Relaxed structures: Fm-3m SrF2(110) on C2/c ZrMo2O8(001)

2 cells of SrF2(110) on 1 of ZrMo2O8(001), with [1-12] along [1-10]; the film is strained by −0.6% and −3.8% in the plane and +2.1% along its normal. The learned potential PET-MAD placed the film on the substrate, for up to three pairs of terminations. DFT then relaxed up to 6 Å on each side of the interface, with the rest of the substrate held and the rest of the film rigid, and the same atoms of each slab alone.

The interface (36 F, 12 Mo, 48 O, 18 Sr and 6 Zr atoms), relaxed in r2SCAN+rVV10:
120
Lattice="6.9537 0 0 2.5202 6.481 0 0 0 50.4" pbc="T T F"
O 4.474 0.001 6.777
O 7.08 1.477 6.945
O 8.525 4.081 7.562
O 5.857 3.843 7.729
O 4.037 5.753 7.748
Mo 7.239 2.905 8.044
Zr 8.943 6.142 8.013
Mo 5.728 6.415 8.023
O 2.803 1.538 8.401
O 7.09 5.941 9.216
O 6.605 1.325 9.262
O 7.4 3.368 9.996
O 2.419 5.29 10.034
O 3.978 3.043 10.632
O 5.205 5.462 10.822
Mo 6.64 1.821 11.153
Mo 3.69 4.602 11.19
Zr 7.308 5.13 11.185
O 5.271 0.741 11.45
O 0.993 0.944 11.751
O 6.466 3.333 12.24
O 2.004 4.552 12.353
O 4.188 4.441 13.128
O 6.68 5.66 13.241
O 2.688 1.522 13.791
O 5.378 1.754 14.062
Zr 5.841 3.804 14.317
Mo 2.485 4.364 14.268
Mo 4.015 0.654 14.367
O 7.919 3.492 14.573
O 9.11 5.916 14.844
O 3.807 3.694 15.394
O 5.846 5.575 15.507
O 4.014 1.17 16.282
O 6.053 3.051 16.395
O 0.75 0.829 16.945
O 1.94 3.253 17.216
Mo 5.845 6.091 17.423
Mo 7.375 2.381 17.521
Zr 4.019 2.941 17.472
O 4.482 4.991 17.727
O 7.172 5.223 17.999
O 3.18 1.085 18.548
O 5.671 2.304 18.661
O 0.902 2.193 19.436
O 3.394 3.412 19.549
O 8.897 5.843 20.009
O 4.622 6.01 20.331
Zr 2.554 1.587 20.608
Mo 6.158 2.147 20.59
Mo 3.233 4.943 20.616
O 4.644 1.28 21.033
O 5.858 3.708 21.134
O 7.433 1.486 21.73
O 2.477 3.384 21.741
O 3.254 5.444 22.495
O 2.722 0.809 22.654
O 7.317 5.251 23.018
Mo 4.247 0.264 23.621
Mo 2.619 3.836 23.644
Zr 0.877 0.673 23.816
O 5.846 1.088 24.021
O 3.985 2.894 24.041
O 1.256 2.783 24.09
O 2.774 5.245 24.78
O 5.883 6.417 25.061
F 1.007 0.975 25.867
Sr 5.808 1.943 26.847
F 3.541 2.752 26.997
Sr 3.775 5.159 27.043
F 5.987 4.284 27.094
F 8.531 6.099 27.197
F 7.199 2.608 28.88
F 4.818 1.201 29.046
Sr 7.243 5.182 28.961
F 4.894 6.102 28.991
Sr 2.571 2.024 29.094
F 2.638 4.42 29.117
F 1.392 1.206 31.131
Sr 6.024 1.963 31.072
F 3.713 2.782 31.134
F 6.119 4.412 31.06
Sr 3.8 5.239 31.121
F 8.421 6.006 31.106
F 4.868 1.194 33.181
Sr 2.547 1.984 33.181
F 7.181 2.774 33.181
F 2.651 4.435 33.181
Sr 7.284 5.224 33.181
F 4.965 6.015 33.181
F 1.391 1.194 35.265
Sr 6.024 1.984 35.265
F 3.704 2.774 35.265
F 6.128 4.435 35.265
Sr 3.807 5.224 35.265
F 8.441 6.015 35.265
F 4.868 1.194 37.348
Sr 2.547 1.984 37.348
F 7.181 2.774 37.348
F 2.651 4.435 37.348
Sr 7.284 5.224 37.348
F 4.965 6.015 37.348
F 1.398 1.196 39.442
Sr 6.024 1.983 39.41
F 3.703 2.771 39.443
F 6.135 4.437 39.442
Sr 3.808 5.224 39.41
F 8.44 6.012 39.443
F 4.871 1.19 41.488
F 7.182 2.771 41.486
F 2.654 4.431 41.488
F 4.966 6.011 41.486
Sr 2.549 1.98 41.575
Sr 7.286 5.221 41.575
Sr 6.028 1.979 43.449
Sr 3.811 5.22 43.449
F 1.332 1.146 43.588
F 3.775 2.816 43.594
F 6.069 4.386 43.588
F 8.512 6.056 43.594

The strained slab of Fm-3m SrF2(110) alone (36 F and 18 Sr atoms), relaxed in r2SCAN+rVV10:
54
Lattice="6.9537 0 0 2.5202 6.481 0 0 0 30.24" pbc="T T F"
F 1.349 1.135 6.794
F 3.792 2.805 6.791
F 6.086 4.375 6.794
F 8.529 6.045 6.791
Sr 6.046 1.969 6.937
Sr 3.829 5.209 6.937
Sr 2.567 1.97 8.807
Sr 7.304 5.211 8.807
F 4.889 1.181 8.896
F 7.202 2.762 8.897
F 2.672 4.421 8.896
F 4.985 6.002 8.897
F 1.414 1.185 10.944
F 3.719 2.76 10.944
F 6.151 4.426 10.944
F 8.456 6.001 10.944
Sr 6.042 1.972 10.974
Sr 3.825 5.213 10.974
F 4.885 1.184 13.036
Sr 2.564 1.973 13.036
F 7.198 2.764 13.036
F 2.668 4.424 13.036
Sr 7.301 5.214 13.036
F 4.981 6.004 13.036
F 1.408 1.184 15.12
Sr 6.041 1.973 15.12
F 3.721 2.764 15.12
F 6.145 4.424 15.12
Sr 3.824 5.214 15.12
F 8.458 6.004 15.12
F 4.885 1.184 17.204
Sr 2.564 1.973 17.204
F 7.198 2.764 17.204
F 2.668 4.424 17.204
Sr 7.301 5.214 17.204
F 4.981 6.004 17.204
F 1.415 1.186 19.297
Sr 6.042 1.973 19.266
F 3.72 2.761 19.298
F 6.152 4.426 19.297
Sr 3.825 5.214 19.266
F 8.457 6.001 19.298
F 4.888 1.18 21.344
F 7.199 2.76 21.341
F 2.671 4.421 21.344
F 4.983 6.001 21.341
Sr 2.566 1.97 21.43
Sr 7.303 5.21 21.43
Sr 6.045 1.969 23.304
Sr 3.828 5.209 23.304
F 1.349 1.135 23.443
F 3.792 2.805 23.449
F 6.086 4.376 23.443
F 8.529 6.046 23.449
